Computed properties of HfWCu (P4/nmm)

This crystal was modelled from TiMoCu (P4/nmm; itself a constructed crystal) by replacing Ti by Hf, then replacing Mo by W.

Structure relaxed by PBEsol in our DFT code. Relaxed separately: the hybrid HSE06 (our DFT code), the machine-learned potential PET-MAD-S 1.6 and the hybrid HSE12 (our DFT code).

Computing times, on virtual CPUs of a shared AMD EPYC server
Method | k-points | One run
PBEsol (our DFT code) | 12×12×4 | 41 s on 1 CPU
r2SCAN (our DFT code) | 12×12×4 | 34 s on 1 CPU
MS-PBEl (VASP) | 12×12×4 | not given
HSE06 (our DFT code) | 10×10×3 | 49 s on 4 CPUs
HSE12 (our DFT code) | 10×10×3 | 49 s on 4 CPUs
RPA@r2SCAN (VASP) | n/a | not given
PET-MAD-S 1.6 | n/a | under 1 s on 1 CPU
One run is the wall time to compute the 6-atom cell from scratch, at fixed geometry with those k-points, plus any analysis of its bands, orbitals and charges, which differs between methods. The RPA's time for a cell covers about twenty starts of its program, on the primitive cell and several k-meshes, which count as one run.

HSE06 tends to make a metal's bands too wide and its moments too large, so a GGA is often nearer to measurement. HSE12 tends to make a metal's bands too wide and its moments too large, so a GGA is often nearer to measurement. HSE12 is a refit of the screened hybrid HSE06, with more exact exchange. The density of states is a broadened average over interpolated bands, and can be 20% or more from the value at the Fermi level itself.

The crystal is tetragonal (P4/nmm). Its primitive cell in fractional coordinates:
a, b, c = 3.22, 3.22, 9.197 Å; α, β, γ = 90°, 90°, 90°
Hf 0.5 0 0.2314
Hf 0 0.5 0.7686
Cu 0.5 0 0.9339
Cu 0 0.5 0.0661
W 0.5 0 0.5806
W 0 0.5 0.4194

Property | Method and value
Formation energy (eV/atom) | PBEsol gives −0.104, HSE06 gives −0.079, PET-MAD-S 1.6 gives −0.109
Volume per atom (Å³) | PBEsol gives 15.90, HSE06 gives 16.35, PET-MAD-S 1.6 gives 16.17, HSE12 gives 16.35
Bulk modulus (GPa) | PBEsol gives 190, HSE06 gives 178, PET-MAD-S 1.6 gives 161
Density of states at E_F (states/eV per atom) | PBEsol gives 0.46, HSE06 gives 0.35, HSE12 gives 0.32
Shear modulus (GPa) | PBEsol gives 84, HSE06 gives 86, PET-MAD-S 1.6 gives 78
Debye temperature from elasticity (K) | PBEsol gives 316, HSE06 gives 320, PET-MAD-S 1.6 gives 303
Highest phonon at Γ (cm⁻¹) | PBEsol gives 213, HSE06 gives 221, PET-MAD-S 1.6 gives 185, HSE12 gives 225

It has no band gap in PBEsol. It has none in HSE06 or HSE12 either.

At 0 K, PBEsol finds no imaginary vibration at the zone centre. The RPA's numerical error is about 5 meV per atom in a crystal with a clear gap and 15 in one without, or at times three times that, so it doesn't resolve smaller differences. In RPA@r2SCAN (VASP), at the PBEsol geometry and so with some strain energy, this crystal's formation energy from the elements is −0.086 eV/atom.